Relaxed structures: amorphous Ta33Nb30Ti25Ga12 oxide

A learned potential made each cell by melting and quenching, and DFT then relaxed it at 0 K.

A cell of the glass, with its volume free (Ga3Nb9O68Ta10Ti8), relaxed in r2SCAN+rVV10:
98
Lattice="11.2841 0 0 0 11.2841 0 0 0 11.2841" pbc="T T T"
Ti 1.825 5.564 0.103
O 10.447 1.306 0.222
Ti 8.397 1.528 0.226
O 0.685 6.88 0.244
Ti 6.895 3.999 0.326
O 8.464 10.946 0.345
O 6.507 2.006 0.507
O 9.183 8.152 0.728
Nb 4.82 6.604 0.793
O 4.159 8.497 0.856
Ta 7.146 9.496 0.911
O 5.761 10.664 0.879
O 1.559 4.02 1.048
O 5.448 4.805 1.008
Nb 0.199 0.017 1.145
O 8.637 3.137 1.238
Ga 0.024 8.26 1.163
O 6.676 7.591 1.337
Ta 4.932 1.136 1.43
Ta 8.519 6.468 1.42
O 1.444 9.55 1.633
O 3.002 6.19 1.741
O 1.49 1.087 1.887
O 10.059 5.496 1.929
O 3.738 2.512 1.968
Ta 3.228 9.411 2.172
Ta 1.906 2.866 2.516
O 3.888 11.104 2.506
O 7.548 5.221 2.642
O 10.407 10.745 2.624
O 7.859 9.806 2.675
O 11.146 2.978 2.851
Nb 9.565 3.868 2.89
O 10.863 8.141 2.944
O 6.038 1.381 3.026
O 5.141 6.475 2.988
O 8.419 7.405 3.411
Nb 9.487 9.225 3.533
O 3.364 8.26 3.575
O 2.678 4.33 3.702
Ta 3.254 6.215 3.758
O 8.27 2.893 3.9
Nb 6.783 6.557 3.999
O 2.105 1.968 4.272
Ti 6.622 2.379 4.35
O 10.001 4.683 4.689
O 5.138 3.471 4.781
O 1.85 6.701 4.875
O 6.37 8.036 5.143
Ti 3.282 2.889 5.185
O 7.03 5.329 5.377
O 4.318 5.835 5.355
O 9.536 9.314 5.377
O 7.021 1.215 5.73
O 10.88 7.058 5.811
O 4.036 1.327 6.028
O 2.721 8.897 6.196
Ti 5.494 4.922 6.392
Nb 10.366 5.193 6.413
O 2.455 3.523 6.64
Nb 1.543 7.5 6.636
O 5.413 10.303 6.738
Ta 5.586 0.932 6.893
Ti 6.273 8.445 6.927
Nb 9.761 8.136 7.037
O 5.819 3.165 7.153
O 0.901 5.52 7.164
O 9.055 6.273 7.21
O 5.931 6.612 7.439
O 0.293 8.747 7.377
O 7.91 8.84 7.362
Ga 3.7 9.734 7.443
O 10.735 3.622 7.493
O 4.39 4.9 8.121
O 2.691 7.09 8.141
Nb 1.299 3.79 8.179
O 4.813 8.567 8.363
O 2.965 11.061 8.389
O 5.4 1.312 8.736
Ti 4.99 3.162 8.834
Ta 4.448 6.695 8.866
O 0.757 1.958 9.001
O 9.804 8.095 9
O 9.801 10.94 9.047
O 3.079 2.822 9.1
Ga 10.389 1.337 9.539
Ta 2.56 0.994 9.709
O 1.298 4.778 9.713
O 8.686 2.067 9.858
O 6.18 3.846 9.955
Ta 9.342 9.491 10.128
O 7.466 9.141 10.309
O 5.654 6.886 10.36
O 3.46 6.105 10.584
O 1.352 0.097 10.751
O 3.881 1.021 11.048
O 8.028 5.433 11.241
O 10.898 9.685 11.277

A cell of the glass, with its volume free (Ga4Nb10O70Ta10Ti7), relaxed in r2SCAN+rVV10:
101
Lattice="11.0545 0 0 0 11.0545 0 0 0 11.0545" pbc="T T T"
Ti 3.414 1.264 0.041
O 1.442 8.245 0.012
O 1.865 2.113 0.149
O 4.885 2.376 0.222
Ta 0.111 2.928 0.192
O 9.611 9.328 0.177
O 4.149 8.323 0.451
O 4.6 5.106 0.698
O 7.946 0.275 0.929
O 10.381 1.348 0.923
O 3.161 10.803 1.072
O 6.547 9.027 1.221
Nb 2.631 8.966 1.264
O 7.847 5.931 1.487
O 0.509 4.073 1.612
Ta 6.279 4.933 1.82
O 0.759 9.439 2.327
Ta 7.474 10.113 2.398
O 10.695 6.646 2.482
O 6.871 3.458 2.8
O 2.844 7.921 2.781
O 8.995 9.169 2.897
O 3.87 3.612 3.079
O 9.502 3.574 3.202
Ta 10.907 4.869 3.244
O 5.601 5.979 3.202
Nb 10.743 8.385 3.275
O 7.161 0.837 3.398
Nb 8.109 2.572 4.037
O 6.459 9.673 3.96
O 1.332 4.35 4.221
O 9.403 1.21 4.383
O 4.496 0.387 4.56
Nb 3.262 4.074 4.624
Ti 2.834 7.87 4.647
O 0.788 7.492 4.666
O 9.92 5.491 4.824
O 3.396 6.026 4.784
O 7.163 7.318 4.769
O 2.444 9.697 4.824
O 0.979 0.9 4.863
O 4.62 8.161 4.987
Ta 6.221 0.122 5.13
Nb 5.515 6.497 5.091
O 10.423 9.402 5.054
Ti 2.749 0.336 5.232
Ti 10.499 0.24 5.406
O 6.725 1.995 5.501
O 5.199 4.426 5.518
O 3.121 2.372 5.611
O 8.269 3.758 5.642
Ga 7.966 8.492 5.874
O 7.96 10.306 6.13
O 9.415 7.469 6.389
Ta 9.283 5.451 6.535
O 7.21 5.622 6.644
Nb 0.311 8.215 6.571
O 2.177 7.777 6.666
Ta 6.49 3.59 6.831
O 3.126 0.35 7.026
O 0.607 10.202 6.997
O 10.041 1.115 7.059
O 2.376 4.107 7.051
O 0.115 6.169 7.126
O 4.95 6.781 7.066
O 5.718 10.728 7.053
O 10.314 4.019 7.446
O 5.103 2.398 7.454
Ta 3.244 2.344 7.629
O 7.186 8.244 7.646
Ga 9.397 2.554 8.088
O 7.656 2.825 8.108
Ga 7.222 10.123 8.073
Ta 1.143 4.922 8.186
Ti 3.485 7.39 8.162
O 1.422 1.857 8.258
Ga 4.341 10.521 8.317
Nb 0.323 0.416 8.36
Nb 6.558 6.544 8.418
O 5.797 4.661 8.496
O 10.918 8.319 8.469
O 8.397 5.664 8.743
O 3.318 9.058 8.656
O 2.217 6.271 8.908
O 8.536 10.867 9.105
O 3.472 3.535 9.24
O 3.68 0.89 9.331
O 4.939 7.06 9.449
O 5.849 9.853 9.509
O 10.182 1.754 9.573
O 0.671 4.058 9.745
O 0.283 10.56 9.968
O 7.173 7.205 10.233
Nb 4.974 4.004 10.307
Ti 10.869 8.352 10.273
Nb 8.609 5.594 10.728
O 10.106 6.707 10.652
Ti 5.778 8.444 10.68
Ta 9.395 0.11 10.804
O 6.823 4.332 10.909
O 9.457 3.991 10.994

A cell of the glass, with its volume free (Ga4Nb9O72Ta11Ti8), relaxed in r2SCAN+rVV10:
104
Lattice="11.3127 0 0 0 11.3127 0 0 0 11.3127" pbc="T T T"
O 0.337 7.43 0.107
O 2.267 2.619 0.317
O 7.513 8.218 0.389
Ta 7.115 10.118 0.411
O 11.249 0.531 0.53
O 6.998 1.029 0.548
Ta 7.05 2.861 0.621
O 7.008 5.019 0.567
O 10.417 4.907 0.695
Ta 3.769 3.748 0.945
O 5.141 9.322 1.041
O 8.926 10.586 1.019
O 4.008 0.179 1.3
O 2.686 7.466 1.388
Nb 4.504 7.116 1.544
O 8.539 3.12 1.893
O 4.242 5.308 2.014
Nb 0.826 7.466 2.015
O 5.562 2.997 2.171
Nb 0.201 0.981 2.267
O 0.602 9.261 2.303
O 0.116 2.873 2.424
Ta 9.728 4.504 2.361
O 6.866 10.529 2.449
O 1.408 5.364 2.467
O 10.489 6.63 2.594
Nb 4.892 10.542 2.745
O 2.978 3.073 2.932
O 5.866 7.436 2.913
O 8.983 8.803 3.027
O 9.993 0.531 3.125
O 8.306 5.592 3.058
O 3.482 9.375 3.097
O 1.648 0.193 3.209
Ga 8.639 10.587 3.192
Ti 4.651 2.552 3.631
Nb 1.357 4.036 3.63
O 4.738 0.799 3.836
Ta 8.977 7.216 3.887
O 1.506 7.676 3.917
Nb 1.725 9.687 4
O 10.663 4.41 4.139
O 5.481 9.64 4.564
Nb 5.56 7.852 4.733
O 3.996 6.862 4.819
O 0.238 10.04 5.024
O 5.278 3.329 5.139
O 1.993 4.835 5.145
O 8.556 10.649 5.091
O 10.219 7.103 5.226
O 7.505 7.644 5.199
Ga 2.269 6.657 5.267
O 8.352 4.029 5.37
O 0.319 2.617 5.771
O 2.639 9.519 5.796
Ta 10.188 3.81 6.082
Nb 6.648 4.168 6.125
O 6.199 5.946 6.385
O 1.312 7.261 6.663
Ti 9.074 10.508 6.736
Ti 0.844 10.202 6.807
O 5.123 8.196 6.873
O 1.869 0.35 6.971
O 10.882 5.188 7.039
O 10.654 0.177 7.108
Ta 10.807 7.182 7.142
O 10.367 9.063 7.12
Ga 0.548 1.588 7.319
Ta 7.125 7.458 7.388
O 9.486 2.856 7.531
O 8.829 6.812 7.479
O 7.53 9.336 7.573
Ta 3.826 9.413 7.561
O 5.045 10.8 7.621
O 8.047 0.495 7.657
O 6.88 3.446 7.719
O 1.734 9.31 8.275
Ti 6.686 10.872 8.624
Ti 8.22 2.162 8.759
O 3.429 3.168 8.801
O 0.816 2.249 8.97
O 6.594 6.811 9.049
O 11.26 7.282 9.027
O 6.341 1.373 9.051
O 4.001 8.997 9.332
Ga 4.697 2.036 9.486
O 9.486 1.302 9.777
O 0.661 4.838 9.78
O 3.625 0.578 9.945
Ta 1.916 3.416 9.909
Ti 0.893 8.81 9.898
O 10.874 9.922 9.903
O 8.109 10.41 10.02
O 8.992 6.251 10.24
O 7.847 3.183 10.269
O 5.783 10.424 10.282
Ti 10.79 6.011 10.498
Ti 9.806 11.157 10.754
O 3.144 4.828 10.934
Ta 7.213 6.541 10.855
O 2.129 9.627 11.037
Nb 3.843 10.396 10.976
O 5.129 2.994 11.08
O 5.21 6.869 11.23

A cell of the glass, with its volume free (Ga3Nb9O68Ta10Ti8), relaxed in r2SCAN+rVV10:
98
Lattice="11.1061 0 0 0 11.1061 0 0 0 11.1061" pbc="T T T"
Ta 6.975 7.025 0.237
O 8.862 6.414 0.288
O 1.977 10.348 0.371
Ti 1.371 2.73 0.493
O 6.386 5.284 0.513
O 2.068 4.41 0.922
O 0.403 7.302 1.031
O 6.29 10.644 1.026
O 8.765 1.137 1.09
O 6.355 2.524 1.148
O 5.398 7.638 1.257
Ta 9.71 8.033 1.297
O 7.697 8.35 1.543
O 0.742 1.367 1.594
Ti 10.304 0.453 1.835
O 10.667 4.873 1.759
O 10.265 9.75 1.842
Ta 1.439 5.913 1.854
Ta 6.925 0.979 2.073
Nb 2.535 10.93 2.092
Ti 5.963 9.249 2.221
O 3.025 6.717 2.265
O 4.05 9.961 2.287
O 3.07 1.636 2.352
Ga 4.732 6.736 2.889
O 9.482 7.031 2.891
O 5.386 1.048 3.156
O 5.707 5.244 3.297
O 7.151 10.267 3.38
O 1.357 10.497 3.481
O 10.17 0.838 3.618
Ta 9.976 5.328 3.619
O 7.813 1.649 3.685
O 8.567 4.124 3.719
O 0.976 5.613 3.71
O 5.364 8.265 3.814
Nb 4.072 2.046 4.021
O 3.053 3.777 4.282
O 10.853 3.604 4.466
Nb 9.16 2.433 4.641
O 5.54 2.967 4.857
Ti 0.13 10.762 4.906
O 4.217 6.386 4.975
Nb 5.453 4.82 5.127
O 10.39 9.207 5.053
O 3.472 0.819 5.181
Ta 1.491 4.26 5.268
O 9.942 6.226 5.309
Ti 7.118 10.029 5.254
O 7.9 8.422 5.628
Nb 4.591 8.103 5.794
O 5.447 9.838 5.822
O 10.387 1.324 5.963
O 6.907 5.447 6.078
O 1.631 2.555 6.18
O 8.324 2.872 6.234
Nb 9.645 7.864 6.277
O 2.9 8.539 6.337
O 1.249 10.585 6.296
O 7.652 0.247 6.399
O 2.019 5.619 6.361
Ga 2.397 0.847 6.735
O 4.478 4.452 6.892
O 0.086 4.292 7.123
O 5.466 7.381 7.245
Ti 11.037 2.426 7.313
O 0.306 7.483 7.272
O 5.973 2.305 7.617
O 9.454 9.27 7.638
Nb 7.623 1.691 7.671
O 8.725 6.73 7.693
O 3.496 1.659 7.932
Nb 6.986 6.262 7.903
Ti 1.782 8.644 7.851
Ta 1.1 5.695 8.208
O 0.892 1.221 8.285
Nb 4.008 3.361 8.298
O 9.53 2.463 8.471
O 2.754 10.249 8.594
O 2.392 4.337 8.728
O 2.281 7.206 8.755
O 8.481 0.269 9.044
O 6.931 4.766 8.951
O 0.503 9.553 9.117
Ta 9.714 9.982 9.322
O 6.698 7.417 9.57
O 7.343 2.105 9.715
O 11.059 5.557 9.677
Ta 1.597 0.044 9.752
O 4.831 3.444 9.995
Ti 9.255 1.933 10.234
O 10.636 0.371 10.421
O 2.326 1.715 10.495
O 9.199 8.794 10.612
Ta 6.591 3.608 10.703
O 10.916 3.019 10.753
O 8.598 3.681 10.951
Ga 10.009 4.872 11.059

A cell of the glass, with its volume free (Ga5Nb9O69Ta10Ti7), relaxed in r2SCAN+rVV10:
100
Lattice="10.8844 0 0 0 10.8844 0 0 0 10.8844" pbc="T T T"
Nb 10.222 2.501 0.005
O 0.992 3.425 0.095
O 7.123 7.93 0.137
O 3.13 5.385 0.207
Ti 9.752 5.708 0.345
Ga 4.621 0.504 0.438
Ti 4.101 7.978 0.539
O 5.04 9.523 0.456
O 7.248 5.334 0.562
O 0.558 6.002 0.558
O 0.428 0.982 0.874
Ga 7.16 2.137 0.921
Ti 7.14 9.703 1.045
Nb 1.893 4.6 1.346
O 6.401 0.463 1.366
O 9.756 4.163 1.538
O 3.16 0.462 1.627
O 9.099 1.805 1.566
O 9.053 6.941 1.641
O 2.696 8.372 1.619
O 3.38 3.293 1.713
O 5.138 6.969 1.748
O 8.824 10.164 1.875
Ta 6.989 6.739 1.973
O 0.152 9.337 2.214
Nb 10.412 0.337 2.311
O 6.59 3.173 2.315
O 1.129 3.05 2.699
O 7.361 8.496 2.707
Ta 2.776 1.957 2.849
O 2.042 5.701 2.942
Ti 2.625 9.611 2.893
Nb 9.508 8.462 2.95
Nb 9.964 3.319 3.315
O 1.5 0.331 3.438
O 7.293 5.69 3.448
O 4.524 1.517 3.541
O 10.578 7.09 3.73
O 10.196 1.484 3.841
O 4.155 9.452 3.804
Ta 6.554 3.914 3.982
O 4.812 4.795 4.013
O 8.403 3.442 4.309
Nb 1.46 6.87 4.329
O 1.685 8.753 4.271
O 10.77 4.451 4.48
O 9.491 9.473 4.507
O 2.625 2.045 5.048
O 3.519 7.261 5.182
Ga 1.55 0.421 5.337
O 6.083 2.556 5.323
Ta 4.736 1.29 5.396
O 5.741 10.584 5.604
Ta 4.584 5.745 5.673
Ta 4.641 8.978 5.704
O 5.973 7.575 5.843
O 6.497 5.135 5.855
O 3.238 4.438 6.027
O 1.06 6.182 5.965
O 8.901 7.48 6.044
O 3.168 10.608 5.957
O 10.87 0.149 6.295
Ga 10.727 4.849 6.275
Ga 9.926 9.186 6.289
Ta 7.59 6.481 6.773
Ti 2.567 3.076 6.995
O 0.68 3.332 7.006
O 9.086 5.024 7.039
O 0.529 8.433 7.148
O 4.245 1.955 7.218
O 9.147 2.351 7.274
O 4.262 9.225 7.544
O 1.869 1.299 7.602
Ti 10.845 1.569 7.556
O 4.454 6.057 7.592
O 8.959 9.548 7.842
Ti 3.213 10.77 8.067
O 6.563 2.695 8.295
O 7.178 7.611 8.318
O 7.223 5.128 8.35
Ta 8.367 3.52 8.478
O 1.667 6.205 8.523
O 3.144 3.785 8.652
Ta 1.176 8.096 8.846
O 1.97 9.87 8.91
Nb 4.92 2.78 9.11
Ta 3.451 5.863 9.213
O 10.515 1.45 9.329
Nb 8.621 8.648 9.395
O 4.082 0.781 9.474
O 9.773 4.201 9.682
O 5.234 4.603 9.683
O 8.824 6.629 9.815
O 10.522 8.474 9.845
Nb 6.684 6.168 9.86
O 5.005 7.014 9.94
O 2.847 7.722 9.929
O 8.19 2.548 10.268
O 8.004 10.146 10.336
O 5.42 2.237 10.859

A cell of the glass, with its volume free (Ga3Nb9O68Ta10Ti8), relaxed in r2SCAN+rVV10:
98
Lattice="11.0159 0 0 0 11.0159 0 0 0 11.0159" pbc="T T T"
O 6.095 2.176 0.097
Ga 9.017 10.546 0.136
Ta 1.855 5.875 0.453
O 2.848 4.158 0.592
O 3.252 9.529 0.559
O 8.281 8.976 0.763
Ti 2.489 0.483 1.025
O 0.908 7.483 1.071
O 7.919 3.284 1.232
Ti 9.61 4.213 1.19
O 3.361 6.892 1.232
O 7.174 6.355 1.471
O 5.673 9.536 1.485
O 9.818 0.133 1.624
O 9.681 5.978 1.699
O 1.818 1.962 1.844
Nb 7.035 8.186 1.782
O 4.489 2.91 1.867
Ti 6.321 2.486 2.028
Ta 2.596 8.371 2.196
O 1.301 5.08 2.283
O 1.453 10.11 2.352
O 3.828 0.299 2.492
Nb 2.542 3.615 2.558
O 6.501 0.839 2.741
Nb 10.791 6.983 2.828
O 10.012 3.564 2.864
O 9.951 8.682 2.872
Ta 10.757 10.417 3.086
Ta 5.232 10.416 3.185
O 3.995 8.829 3.336
O 6.456 3.651 3.526
O 1.521 7.519 3.534
O 6.894 8.775 3.608
O 3.704 4.538 3.781
O 10.29 1 4.087
O 1.441 3.06 4.118
O 9.943 6.352 4.348
Nb 10.641 2.947 4.492
O 4.322 1.99 4.669
Nb 5.094 3.68 4.763
O 0.411 9.818 4.852
O 5.625 10.471 5.202
O 8.643 10.205 5.271
O 8.979 2.422 5.601
O 10.668 4.426 5.781
Nb 7.215 9.038 5.751
Ti 9.578 0.58 6.092
O 5.501 5.009 6.087
O 8.131 7.304 6.1
O 2.744 8.805 6.117
Ti 4.916 0.935 6.215
O 0.296 1.784 6.174
O 6.205 2.477 6.167
O 5.666 7.759 6.248
Ta 9.728 5.979 6.267
O 0.034 7.43 6.497
Ta 0.936 9.042 6.477
O 3.046 0.772 6.628
O 8.081 4.841 6.597
O 2.903 3.582 6.679
Ti 6.621 6.162 6.855
Ti 7.794 2.884 7.028
Nb 1.822 2.049 7.146
Ga 4.034 8.028 7.114
O 10.743 10.534 7.227
O 8.264 0.956 7.369
O 3.591 6.268 7.374
O 7.214 9.565 7.474
O 5.457 0.671 7.84
Nb 2.911 4.816 8.211
O 10.05 5.782 8.204
O 1.091 3.831 8.382
O 1.457 9.135 8.44
O 9.263 3.061 8.47
Ga 7.028 0.06 8.591
O 1.208 1.272 8.726
O 6.864 3.077 8.739
O 6.545 6.238 8.652
O 4.25 8.671 8.814
O 3.993 3.716 9.182
Ta 10.474 4.283 9.245
Ta 0.519 10.533 9.204
O 2.169 5.965 9.619
O 9.859 9.902 9.687
O 8.151 0.834 10.082
O 6.057 10.42 10.055
Nb 7.91 2.719 10.239
O 8.426 4.895 10.351
Ta 4.823 9.172 10.481
Ta 6.779 5.895 10.563
O 3.499 1.366 10.787
O 9.9 2.921 10.792
Ti 4.356 2.957 10.909
O 5.546 4.693 10.94
O 5.963 7.694 10.886
O 1.133 10.892 10.922
O 0.104 4.975 10.95
